Relaxed structures from a DFT study of the hcp Ru(0001) / 4 atomic planes of hcp Ti(0001) / hcp Ru(0001) junction

They can include metastable forms and reference structures, such as a clean host or a free molecule. Learned potentials proposed many of the starting structures, and made any amorphous part.

One of the parted halves (Ru80), relaxed in r2SCAN with the first 32 atoms held:
80
Lattice="10.7396 0 0 -5.3698 9.3007 0 0 0 42" pbc="T T F"
Ru -0.439 1.32 32.733
Ru 2.246 1.32 32.733
Ru 4.931 1.32 32.733
Ru 7.616 1.32 32.733
Ru -1.781 3.645 32.733
Ru 0.904 3.645 32.733
Ru 3.589 3.645 32.733
Ru 6.273 3.645 32.733
Ru -3.124 5.97 32.733
Ru -0.439 5.97 32.733
Ru 2.246 5.97 32.733
Ru 4.931 5.97 32.733
Ru -4.466 8.296 32.733
Ru -1.781 8.296 32.733
Ru 0.904 8.296 32.733
Ru 3.589 8.296 32.733
Ru 0.904 2.095 34.872
Ru 3.589 2.095 34.872
Ru 6.273 2.095 34.872
Ru 8.958 2.095 34.872
Ru -0.439 4.42 34.872
Ru 2.246 4.42 34.872
Ru 4.931 4.42 34.872
Ru 7.616 4.42 34.872
Ru -1.781 6.745 34.872
Ru 0.904 6.745 34.872
Ru 3.589 6.745 34.872
Ru 6.273 6.745 34.872
Ru -3.124 9.071 34.872
Ru -0.439 9.071 34.872
Ru 2.246 9.071 34.872
Ru 4.931 9.071 34.872
Ru 0.903 2.096 26.373
Ru 3.589 2.096 26.373
Ru 6.274 2.096 26.374
Ru 8.958 2.096 26.374
Ru -0.438 4.421 26.374
Ru 2.245 4.421 26.374
Ru 4.931 4.422 26.373
Ru 7.616 4.421 26.374
Ru -1.782 6.747 26.374
Ru 0.904 6.747 26.373
Ru 3.589 6.746 26.374
Ru 6.273 6.746 26.374
Ru -3.123 9.071 26.373
Ru -0.439 9.072 26.374
Ru 2.246 9.072 26.374
Ru 4.931 9.072 26.374
Ru -0.439 1.32 28.437
Ru 2.246 1.32 28.437
Ru 4.931 1.32 28.438
Ru 7.616 1.32 28.438
Ru -1.781 3.645 28.437
Ru 0.903 3.645 28.437
Ru 3.588 3.645 28.437
Ru 6.273 3.645 28.437
Ru -3.124 5.971 28.438
Ru -0.439 5.97 28.437
Ru 2.246 5.971 28.437
Ru 4.931 5.97 28.438
Ru -4.466 8.295 28.437
Ru -1.782 8.296 28.437
Ru 0.903 8.295 28.437
Ru 3.589 8.295 28.437
Ru 0.904 2.096 30.593
Ru 3.589 2.096 30.592
Ru 6.274 2.096 30.593
Ru 8.959 2.096 30.593
Ru -0.439 4.421 30.593
Ru 2.246 4.421 30.593
Ru 4.931 4.421 30.593
Ru 7.616 4.421 30.593
Ru -1.781 6.747 30.593
Ru 0.904 6.747 30.593
Ru 3.589 6.747 30.593
Ru 6.274 6.747 30.593
Ru -3.124 9.072 30.593
Ru -0.438 9.072 30.593
Ru 2.246 9.072 30.593
Ru 4.931 9.072 30.593
